Relaxed structures from a DFT study of Ga on Ti's site at the prismatic ⟨a⟩ edge dislocation in Ti (P63/mmc)

They can include metastable forms and reference structures, such as a clean host or a free molecule. Learned potentials proposed many of the starting structures, and made any amorphous part.

The defect in the dipole's cell (GaTi647), relaxed in PBEsol with the first 422 atoms held:
648
Lattice="39.0903 0 0 1.3669 30.2865 0 0 0 9.1859" pbc="T T T"
Ti 32.385 1.411 0.001
Ti 23.411 1.481 0.001
Ti 35.373 1.464 0.001
Ti 38.375 1.549 0.001
Ti 20.424 1.571 0.001
Ti 2.349 1.72 0.001
Ti 17.387 1.731 0.001
Ti 5.351 1.794 0.001
Ti 8.366 1.8 0.001
Ti 11.387 1.804 0.001
Ti 14.396 1.802 0.001
Ti 24.913 3.932 0.001
Ti 27.893 3.876 0.001
Ti 30.874 3.868 0.001
Ti 33.861 3.909 0.001
Ti 21.937 4.013 0.001
Ti 36.849 3.979 0.001
Ti 0.764 4.079 0.001
Ti 18.945 4.115 0.001
Ti 3.854 4.269 0.001
Ti 6.862 4.295 0.001
Ti 9.87 4.295 0.001
Ti 12.877 4.305 0.001
Ti 15.878 4.289 0.001
Ti 26.432 6.398 0.001
Ti 29.382 6.362 0.001
Ti 32.337 6.375 0.001
Ti 35.302 6.436 0.001
Ti 23.477 6.478 0.001
Ti 38.282 6.525 0.001
Ti 2.228 6.642 0.002
Ti 20.506 6.574 0.001
Ti 17.483 6.685 0.001
Ti 5.391 6.898 0.001
Ti 8.375 6.884 0.002
Ti 11.351 6.891 0.001
Ti 14.333 6.92 0.001
Ti 27.943 8.894 0.002
Ti 30.827 8.877 0.002
Ti 33.71 8.913 0.002
Ti 25.071 8.961 0.001
Ti 36.578 9 0.001
Ti 22.211 9.059 0.001
Ti 39.423 9.109 0.001
Ti 19.377 9.171 0.001
Ti 3.113 9.296 0.001
Ti 16.602 9.344 0.001
Ti 5.839 9.607 0.001
Ti 8.523 9.632 0
Ti 11.192 9.638 0.001
Ti 13.875 9.627 0
Ti 35.054 11.508 0.001
Ti 37.869 11.627 0.001
Ti 1.561 11.802 0.001
Ti 18.141 11.864 0.001
Ti 4.327 12.024 0.001
Ti 15.372 12.058 0
Ti 7.117 12.158 0
Ti 9.85 12.176 0
Ti 12.583 12.172 0
Ti 39.161 14.312 0.001
Ti 2.85 14.49 0
Ti 16.836 14.532 0
Ti 5.649 14.619 0
Ti 14.035 14.642 0
Ti 8.451 14.713 0
Ti 11.234 14.721 0
Ti 1.383 16.986 0.001
Ti 4.19 17.102 0
Ti 15.478 17.134 0
Ti 7.008 17.199 0
Ti 12.66 17.216 0
Ti 9.834 17.254 0
Ti 2.712 19.585 0
Ti 5.546 19.679 0
Ti 8.393 19.742 0
Ti 14.098 19.705 0
Ti 11.25 19.751 0
Ti 1.205 22.046 0.001
Ti 4.048 22.139 0
Ti 6.919 22.209 0
Ti 9.806 22.24 0
Ti 12.693 22.23 0
Ti 15.567 22.177 0
Ti 2.381 24.583 0.001
Ti 17.145 24.63 0.001
Ti 5.343 24.656 0.001
Ti 8.299 24.703 0.001
Ti 11.252 24.716 0.001
Ti 14.201 24.69 0
Ti 39.858 26.967 0.001
Ti 3.774 27.076 0.001
Ti 6.763 27.138 0.001
Ti 15.732 27.129 0.001
Ti 9.754 27.17 0.001
Ti 12.748 27.167 0.001
Ti 38.268 29.313 0.001
Ti 2.236 29.48 0.001
Ti 20.234 29.476 0.001
Ti 5.241 29.573 0.001
Ti 8.236 29.614 0.001
Ti 11.249 29.623 0.001
Ti 14.257 29.614 0.001
Ti 17.243 29.571 0.001
Ti 33.896 0.686 2.298
Ti 36.899 0.769 2.298
Ti 0.867 0.935 2.298
Ti 18.854 0.921 2.297
Ti 3.864 1.004 2.298
Ti 6.856 1.041 2.298
Ti 9.875 1.048 2.298
Ti 12.889 1.037 2.298
Ti 15.872 0.995 2.297
Ti 26.385 3.129 2.298
Ti 29.379 3.104 2.298
Ti 32.376 3.125 2.298
Ti 23.403 3.187 2.298
Ti 35.368 3.178 2.298
Ti 20.412 3.292 2.297
Ti 38.373 3.281 2.298
Ti 2.346 3.454 2.298
Ti 5.339 3.489 2.298
Ti 8.357 3.471 2.298
Ti 11.383 3.473 2.298
Ti 14.395 3.491 2.297
Ti 17.376 3.454 2.297
Ti 24.949 5.619 2.298
Ti 27.9 5.572 2.298
Ti 30.854 5.567 2.298
Ti 33.814 5.604 2.298
Ti 22 5.694 2.297
Ti 36.776 5.669 2.298
Ti 0.678 5.772 2.298
Ti 19.022 5.796 2.297
Ti 3.771 5.925 2.298
Ti 6.843 5.861 2.298
Ti 9.865 5.852 2.298
Ti 12.887 5.869 2.298
Ti 15.95 5.94 2.297
Ti 29.377 8.042 2.298
Ti 23.627 8.146 2.298
Ti 26.494 8.072 2.298
Ti 32.266 8.056 2.298
Ti 35.148 8.111 2.298
Ti 20.787 8.239 2.297
Ti 38.002 8.199 2.298
Ti 1.756 8.311 2.298
Ti 7.156 8.42 2.299
Ti 9.861 8.409 2.297
Ti 12.566 8.43 2.298
Ti 17.958 8.35 2.297
Ti 4.507 8.522 2.297
Ti 15.214 8.545 2.297
Ti 33.66 10.571 2.298
Ti 22.278 10.708 2.297
Ti 36.501 10.655 2.298
Ti 19.467 10.822 2.297
Ti 39.325 10.765 2.298
Ti 3.027 10.933 2.298
Ti 8.491 11.031 2.296
Ti 11.216 11.036 2.297
Ti 16.682 10.976 2.297
Ti 5.783 11.106 2.297
Ti 13.925 11.126 2.296
Ti 37.844 13.247 2.298
Ti 1.539 13.408 2.297
Ti 18.159 13.468 2.297
Ti 4.312 13.583 2.297
Ti 15.382 13.616 2.296
Ti 7.101 13.678 2.296
Ti 9.845 13.676 2.296
Ti 12.59 13.691 2.296
Ti 39.16 15.911 2.297
Ti 2.842 16.089 2.297
Ti 16.836 16.133 2.297
Ti 5.642 16.208 2.297
Ti 14.029 16.231 2.296
Ti 8.444 16.283 2.297
Ti 11.225 16.29 2.296
Ti 1.352 18.601 2.297
Ti 4.16 18.729 2.297
Ti 6.988 18.82 2.297
Ti 12.653 18.835 2.297
Ti 15.484 18.76 2.297
Ti 9.82 18.866 2.297
Ti 2.621 21.239 2.297
Ti 5.482 21.335 2.297
Ti 8.358 21.395 2.297
Ti 11.242 21.402 2.297
Ti 14.12 21.357 2.297
Ti 39.953 23.716 2.297
Ti 3.851 23.811 2.297
Ti 15.668 23.847 2.297
Ti 6.816 23.886 2.297
Ti 9.772 23.919 2.297
Ti 12.721 23.905 2.297
Ti 38.375 26.168 2.297
Ti 2.291 26.268 2.297
Ti 5.279 26.346 2.297
Ti 17.201 26.312 2.297
Ti 8.265 26.399 2.297
Ti 11.247 26.414 2.297
Ti 14.226 26.38 2.297
Ti 36.784 28.528 2.297
Ti 39.85 28.698 2.297
Ti 3.764 28.789 2.297
Ti 6.75 28.849 2.297
Ti 15.731 28.833 2.297
Ti 18.706 28.764 2.297
Ti 9.744 28.885 2.297
Ti 12.745 28.879 2.297
Ti 32.385 1.41 4.594
Ti 23.411 1.481 4.594
Ti 35.373 1.464 4.594
Ti 38.375 1.549 4.594
Ti 20.424 1.571 4.594
Ti 2.349 1.72 4.594
Ti 17.387 1.73 4.594
Ti 5.351 1.794 4.594
Ti 8.366 1.8 4.594
Ti 11.387 1.803 4.594
Ti 14.396 1.802 4.594
Ti 24.913 3.932 4.594
Ti 27.893 3.875 4.594
Ti 30.874 3.868 4.594
Ti 33.861 3.909 4.594
Ti 21.937 4.013 4.594
Ti 36.849 3.979 4.594
Ti 0.764 4.079 4.594
Ti 18.945 4.115 4.594
Ti 3.854 4.269 4.594
Ti 6.862 4.295 4.594
Ti 9.87 4.295 4.594
Ti 12.877 4.305 4.594
Ti 15.878 4.289 4.594
Ti 26.432 6.398 4.594
Ti 29.382 6.362 4.594
Ti 32.337 6.375 4.594
Ti 35.302 6.436 4.594
Ti 23.477 6.478 4.594
Ti 38.282 6.525 4.594
Ti 2.228 6.642 4.595
Ti 20.506 6.574 4.594
Ti 17.483 6.685 4.594
Ti 5.39 6.898 4.594
Ti 8.375 6.884 4.595
Ti 11.351 6.89 4.594
Ti 14.332 6.92 4.594
Ti 27.943 8.894 4.594
Ti 30.827 8.877 4.595
Ti 33.71 8.913 4.595
Ti 25.071 8.961 4.594
Ti 36.578 9 4.594
Ti 22.211 9.059 4.594
Ti 39.423 9.109 4.594
Ti 19.377 9.171 4.594
Ti 3.113 9.296 4.594
Ti 16.602 9.344 4.594
Ti 5.839 9.607 4.594
Ti 8.523 9.632 4.593
Ti 11.192 9.638 4.594
Ti 13.875 9.628 4.593
Ti 35.054 11.508 4.594
Ti 37.869 11.626 4.594
Ti 1.561 11.802 4.594
Ti 18.142 11.864 4.594
Ti 4.327 12.024 4.593
Ti 15.372 12.058 4.593
Ti 7.117 12.158 4.593
Ti 9.85 12.176 4.593
Ti 12.583 12.172 4.593
Ti 39.161 14.313 4.594
Ti 2.85 14.49 4.593
Ti 16.836 14.532 4.593
Ti 5.649 14.619 4.593
Ti 14.035 14.642 4.593
Ti 8.451 14.714 4.593
Ti 11.234 14.721 4.593
Ti 1.383 16.986 4.594
Ti 4.19 17.102 4.593
Ti 15.478 17.134 4.593
Ti 7.008 17.199 4.593
Ti 12.66 17.216 4.593
Ti 9.834 17.254 4.593
Ti 2.712 19.585 4.593
Ti 5.546 19.679 4.593
Ti 8.393 19.742 4.593
Ti 14.098 19.705 4.593
Ti 11.25 19.751 4.593
Ti 1.205 22.046 4.594
Ti 4.048 22.139 4.593
Ti 6.919 22.209 4.593
Ti 9.806 22.24 4.593
Ti 12.693 22.23 4.593
Ti 15.567 22.177 4.593
Ti 2.381 24.582 4.593
Ti 17.145 24.63 4.593
Ti 5.343 24.656 4.594
Ti 8.299 24.703 4.593
Ti 11.252 24.716 4.593
Ti 14.201 24.69 4.593
Ti 39.858 26.967 4.594
Ti 3.774 27.076 4.594
Ti 6.763 27.138 4.594
Ti 15.732 27.129 4.594
Ti 9.754 27.17 4.594
Ti 12.748 27.167 4.594
Ti 38.268 29.313 4.594
Ti 2.236 29.48 4.594
Ti 20.234 29.476 4.594
Ti 5.241 29.573 4.594
Ti 8.236 29.614 4.594
Ti 11.249 29.623 4.594
Ti 14.257 29.615 4.594
Ti 17.243 29.571 4.594
Ti 33.896 0.685 6.891
Ti 36.899 0.769 6.89
Ti 0.867 0.935 6.891
Ti 18.854 0.92 6.89
Ti 3.864 1.004 6.89
Ti 6.856 1.041 6.891
Ti 9.875 1.048 6.891
Ti 12.889 1.037 6.89
Ti 15.872 0.995 6.89
Ti 26.385 3.129 6.891
Ti 29.379 3.104 6.891
Ti 32.376 3.125 6.891
Ti 23.403 3.187 6.89
Ti 35.368 3.178 6.891
Ti 20.412 3.292 6.89
Ti 38.373 3.281 6.891
Ti 2.346 3.454 6.891
Ti 5.339 3.489 6.891
Ti 8.357 3.471 6.891
Ti 11.383 3.473 6.891
Ti 14.395 3.491 6.89
Ti 17.376 3.454 6.89
Ti 24.949 5.619 6.891
Ti 27.901 5.572 6.891
Ti 30.854 5.567 6.891
Ti 33.814 5.604 6.891
Ti 22 5.694 6.89
Ti 36.776 5.669 6.891
Ti 0.678 5.773 6.891
Ti 19.022 5.796 6.89
Ti 3.771 5.925 6.891
Ti 6.843 5.861 6.89
Ti 9.865 5.852 6.891
Ti 12.887 5.869 6.891
Ti 15.95 5.94 6.89
Ti 29.377 8.042 6.891
Ti 23.627 8.146 6.891
Ti 26.494 8.072 6.891
Ti 32.266 8.056 6.891
Ti 35.148 8.111 6.891
Ti 20.787 8.239 6.89
Ti 38.002 8.199 6.891
Ti 1.756 8.311 6.891
Ti 7.156 8.42 6.893
Ti 9.861 8.409 6.89
Ti 12.566 8.43 6.89
Ti 17.958 8.35 6.89
Ti 4.507 8.522 6.89
Ti 15.214 8.545 6.89
Ti 33.66 10.571 6.891
Ti 22.278 10.708 6.89
Ti 36.501 10.655 6.891
Ti 19.467 10.822 6.89
Ti 39.325 10.765 6.891
Ti 3.027 10.933 6.891
Ti 8.491 11.031 6.889
Ti 11.216 11.037 6.89
Ti 16.682 10.977 6.89
Ti 5.783 11.106 6.89
Ti 13.925 11.126 6.889
Ti 37.844 13.247 6.891
Ti 1.539 13.408 6.89
Ti 18.159 13.468 6.89
Ti 4.312 13.583 6.89
Ti 15.382 13.616 6.889
Ti 7.101 13.678 6.889
Ti 9.845 13.676 6.89
Ti 12.59 13.691 6.889
Ti 39.16 15.911 6.89
Ti 2.842 16.089 6.89
Ti 16.835 16.133 6.89
Ti 5.642 16.209 6.89
Ti 14.029 16.231 6.89
Ti 8.444 16.283 6.89
Ti 11.226 16.29 6.89
Ti 1.352 18.601 6.89
Ti 4.16 18.729 6.89
Ti 6.988 18.82 6.89
Ti 12.653 18.835 6.89
Ti 15.484 18.76 6.89
Ti 9.82 18.866 6.89
Ti 2.621 21.239 6.89
Ti 5.482 21.335 6.89
Ti 8.358 21.395 6.89
Ti 11.242 21.402 6.89
Ti 14.12 21.357 6.89
Ti 39.953 23.716 6.89
Ti 3.851 23.811 6.89
Ti 15.668 23.847 6.89
Ti 6.816 23.886 6.89
Ti 9.772 23.919 6.89
Ti 12.721 23.905 6.89
Ti 38.375 26.168 6.89
Ti 2.291 26.268 6.89
Ti 5.279 26.346 6.89
Ti 17.201 26.312 6.89
Ti 8.265 26.399 6.89
Ti 11.247 26.414 6.89
Ti 14.226 26.38 6.89
Ti 36.784 28.528 6.89
Ti 39.85 28.698 6.89
Ti 3.764 28.789 6.89
Ti 6.75 28.849 6.89
Ti 15.731 28.832 6.89
Ti 18.706 28.764 6.89
Ti 9.744 28.885 6.89
Ti 12.745 28.879 6.89
Ti 26.392 1.417 0.001
Ti 29.389 1.387 0.001
Ti 29.387 11.424 0.002
Ti 32.223 11.44 0.001
Ti 26.556 11.481 0.002
Ti 23.732 11.575 0.001
Ti 20.92 11.694 0.001
Ti 27.995 14.018 0.005
Ti 33.587 14.037 0.004
Ti 36.386 14.142 0.002
Ti 22.393 14.21 0.003
Ti 19.62 14.379 0.002
Ti 26.64 16.636 0.009
Ti 29.386 16.609 0.01
Ti 32.142 16.565 0
Ti 23.839 16.719 0.005
Ti 34.923 16.657 0.001
Ti 37.691 16.822 -0.001
Ti 18.286 17.035 -0.001
Ti 33.462 19.146 0.002
Ti 19.748 19.527 0.001
Ti 38.987 19.469 0.002
Ti 16.929 19.627 0.001
Ti 34.714 21.737 0.018
Ti 24.048 21.829 0.013
Ti 32.059 21.862 0.016
Ti 37.455 21.935 0.003
Ti 21.254 21.995 0.004
Ti 18.42 22.096 0.001
Ti 26.257 24.369 0.014
Ti 29.291 24.404 0.004
Ti 20.116 24.545 0.001
Ti 38.479 24.48 0.003
Ti 24.747 26.794 0
Ti 30.782 26.797 0.004
Ti 33.814 26.785 0.002
Ti 36.802 26.796 0
Ti 21.727 26.926 0.001
Ti 18.719 27.054 0.001
Ti 29.255 29.226 0
Ti 32.28 29.225 0.001
Ti 23.266 29.324 0.001
Ti 26.251 29.255 0.002
Ti 35.279 29.257 0.001
Ti 28.034 19.277 0.06
Ti 24.873 0.685 2.297
Ti 27.875 0.657 2.298
Ti 30.894 0.657 2.297
Ti 21.881 0.765 2.297
Ti 30.806 10.535 2.298
Ti 25.108 10.613 2.297
Ti 27.95 10.55 2.298
Ti 29.376 13.043 2.297
Ti 26.55 13.107 2.298
Ti 32.202 13.066 2.298
Ti 35.029 13.138 2.298
Ti 23.745 13.204 2.297
Ti 20.938 13.31 2.297
Ti 27.98 15.608 2.297
Ti 30.769 15.559 2.297
Ti 33.576 15.632 2.297
Ti 25.183 15.699 2.297
Ti 36.378 15.742 2.298
Ti 22.383 15.819 2.297
Ti 19.611 15.986 2.297
Ti 32.115 18.098 2.297
Ti 26.617 18.202 2.298
Ti 29.389 18.152 2.297
Ti 34.901 18.217 2.297
Ti 23.848 18.314 2.297
Ti 37.66 18.418 2.297
Ti 21.088 18.508 2.297
Ti 18.3 18.656 2.297
Ti 30.645 20.64 2.298
Ti 33.356 20.643 2.296
Ti 25.422 20.753 2.296
Ga 28.037 20.765 2.295
Ti 36.101 20.916 2.297
Ti 22.65 21.027 2.297
Ti 38.873 21.12 2.297
Ti 19.84 21.175 2.297
Ti 16.988 21.278 2.297
Ti 27.817 23.412 2.297
Ti 30.832 23.414 2.297
Ti 33.775 23.368 2.298
Ti 24.712 23.486 2.297
Ti 36.913 23.6 2.297
Ti 21.638 23.657 2.297
Ti 18.636 23.761 2.297
Ti 26.25 25.997 2.297
Ti 29.26 25.988 2.297
Ti 32.287 25.988 2.297
Ti 35.289 25.986 2.297
Ti 23.209 26.091 2.297
Ti 20.186 26.224 2.297
Ti 24.728 28.513 2.297
Ti 27.739 28.476 2.297
Ti 30.761 28.479 2.297
Ti 33.785 28.477 2.297
Ti 21.703 28.656 2.297
Ti 28.034 19.279 4.532
Ti 26.392 1.417 4.595
Ti 29.389 1.387 4.594
Ti 29.387 11.424 4.594
Ti 32.223 11.44 4.594
Ti 26.556 11.481 4.593
Ti 23.732 11.575 4.593
Ti 20.92 11.693 4.594
Ti 27.996 14.017 4.59
Ti 30.778 13.992 4.596
Ti 33.587 14.036 4.591
Ti 25.196 14.106 4.596
Ti 36.386 14.142 4.594
Ti 22.393 14.21 4.591
Ti 19.62 14.379 4.593
Ti 26.64 16.636 4.585
Ti 29.386 16.609 4.584
Ti 32.142 16.565 4.595
Ti 23.839 16.719 4.59
Ti 34.923 16.657 4.593
Ti 37.692 16.823 4.595
Ti 21.073 16.894 4.596
Ti 18.286 17.035 4.595
Ti 33.462 19.146 4.591
Ti 25.281 19.187 4.616
Ti 30.778 19.187 4.612
Ti 36.205 19.308 4.599
Ti 22.539 19.385 4.599
Ti 19.748 19.527 4.593
Ti 38.987 19.469 4.592
Ti 16.929 19.627 4.593
Ti 34.714 21.737 4.578
Ti 24.048 21.828 4.58
Ti 29.396 21.848 4.62
Ti 32.059 21.862 4.574
Ti 37.455 21.935 4.592
Ti 21.254 21.995 4.59
Ti 18.42 22.096 4.593
Ti 35.374 24.337 4.598
Ti 23.131 24.418 4.596
Ti 26.257 24.369 4.58
Ti 29.291 24.405 4.589
Ti 32.323 24.419 4.596
Ti 20.116 24.545 4.593
Ti 38.48 24.48 4.591
Ti 24.747 26.794 4.594
Ti 27.751 26.79 4.596
Ti 30.781 26.798 4.591
Ti 33.813 26.785 4.593
Ti 36.802 26.796 4.595
Ti 21.727 26.926 4.593
Ti 18.719 27.054 4.593
Ti 29.255 29.226 4.595
Ti 32.28 29.225 4.593
Ti 23.266 29.324 4.594
Ti 26.251 29.255 4.593
Ti 35.279 29.257 4.594
Ti 26.697 21.802 4.675
Ti 24.874 0.683 6.89
Ti 27.877 0.656 6.891
Ti 30.894 0.655 6.891
Ti 21.881 0.764 6.89
Ti 27.95 10.545 6.891
Ti 30.806 10.535 6.891
Ti 25.108 10.613 6.89
Ti 29.374 13.037 6.89
Ti 26.552 13.099 6.89
Ti 32.206 13.066 6.891
Ti 35.028 13.137 6.891
Ti 23.741 13.202 6.89
Ti 20.937 13.31 6.89
Ti 27.978 15.582 6.89
Ti 30.761 15.566 6.89
Ti 33.576 15.62 6.89
Ti 25.188 15.706 6.89
Ti 36.377 15.739 6.89
Ti 22.387 15.808 6.89
Ti 19.61 15.981 6.89
Ti 26.659 18.148 6.89
Ti 29.356 18.108 6.89
Ti 32.126 18.096 6.89
Ti 34.905 18.207 6.89
Ti 23.84 18.286 6.89
Ti 37.666 18.424 6.89
Ti 21.078 18.505 6.89
Ti 18.298 18.658 6.89
Ti 28.069 20.639 6.889
Ti 30.743 20.65 6.89
Ti 33.397 20.629 6.889
Ti 25.346 20.749 6.89
Ti 36.095 20.942 6.89
Ti 22.636 21.037 6.889
Ti 38.87 21.117 6.89
Ti 19.838 21.177 6.89
Ti 16.987 21.278 6.89
Ti 33.76 23.344 6.89
Ti 27.811 23.401 6.89
Ti 30.789 23.379 6.89
Ti 24.755 23.462 6.89
Ti 36.93 23.606 6.89
Ti 21.626 23.653 6.89
Ti 18.632 23.763 6.89
Ti 26.248 25.98 6.89
Ti 29.276 25.98 6.89
Ti 32.284 25.98 6.89
Ti 35.285 25.984 6.89
Ti 23.206 26.09 6.89
Ti 20.187 26.223 6.89
Ti 24.73 28.512 6.89
Ti 27.737 28.474 6.89
Ti 30.764 28.473 6.89
Ti 33.785 28.475 6.89
Ti 21.704 28.654 6.89
Ti 26.697 21.803 9.101
Ti 30.778 13.992 9.184
Ti 25.197 14.106 9.185
Ti 21.073 16.894 9.185
Ti 25.281 19.186 9.164
Ti 30.778 19.186 9.168
Ti 36.205 19.308 9.181
Ti 22.54 19.385 9.181
Ti 29.396 21.846 9.157
Ti 35.375 24.337 9.182
Ti 23.131 24.417 9.184
Ti 32.324 24.419 9.185
Ti 27.75 26.79 9.183
